Relaxed surfaces of TiTa3C4 (Pm-3m)

Miller indices refer to the conventional cell with roughly a = 4.4 Å. A slab's termination, or an adsorbate's site, needn't be the most stable one. Unless it was free, the lattice is the bulk crystal's, which may come from another functional.

A (100) slab with OH added as an adsorbate (C16HOTa12Ti4), relaxed in RPBE with the first 16 atoms held:
34
Lattice="4.4657 4.4657 0 -4.4657 4.4657 0 0 0 21.5986" pbc="T T F"
C 0 0 6.134
C -2.233 2.233 6.132
C 2.233 2.233 6.132
C 0 4.466 6.134
Ta 0 2.233 6.342
Ta -2.233 4.466 6.342
Ta 2.233 4.466 6.342
Ta 0 6.699 6.342
Ti 0 0 8.433
Ta -2.233 2.233 8.433
C 0 2.233 8.433
Ta 2.233 2.233 8.433
C -2.233 4.466 8.433
Ti 0 4.466 8.433
C 2.233 4.466 8.433
C 0 6.699 8.433
Ta 0.042 2.232 10.611
Ta 2.233 4.415 10.616
Ta -2.233 4.512 10.61
Ta -0.042 6.697 10.611
C 0.001 4.465 10.672
C -2.233 6.697 10.724
C 2.233 6.697 10.682
C 0 8.93 10.672
Ta -2.232 2.233 12.743
Ti -4.464 4.466 12.758
Ti -0.001 4.466 12.758
C -0.021 2.232 12.887
C -2.233 4.454 12.9
C 2.233 4.479 12.903
C 0.021 6.698 12.887
Ta -2.233 6.694 13.097
O -2.233 6.688 15.051
H 2.245 3.013 15.606

A (100) slab with OH added as an adsorbate (C16HOTa12Ti4), relaxed in RPBE with the first 16 atoms held:
34
Lattice="4.4657 4.4657 0 -4.4657 4.4657 0 0 0 21.5986" pbc="T T F"
C 0 2.233 6.16
C -2.233 4.466 6.16
C 2.233 4.466 6.16
C 0 6.699 6.16
Ti 0 0 6.318
Ta -2.233 2.233 6.323
Ta 2.233 2.233 6.323
Ti 0 4.466 6.318
C 0 0 8.433
C -2.233 2.233 8.433
Ta 0 2.233 8.433
C 2.233 2.233 8.433
Ta -2.233 4.466 8.433
C 0 4.466 8.433
Ta 2.233 4.466 8.433
Ta 0 6.699 8.433
Ta -2.233 2.289 10.602
Ti -4.426 4.465 10.6
Ti -0.04 4.465 10.601
Ta -2.233 6.639 10.607
C 0 2.232 10.684
C -2.233 4.464 10.709
C 2.233 4.464 10.671
C 0 6.698 10.684
Ta -0.002 2.233 12.743
Ta 2.233 4.466 12.709
Ta 0.002 6.7 12.743
C 2.233 2.246 12.931
C 0.022 4.466 12.903
C 4.444 4.466 12.904
C 2.233 6.688 12.926
Ta -2.233 4.465 13.078
O -2.23 4.446 15.045
H -2.212 5.243 15.591
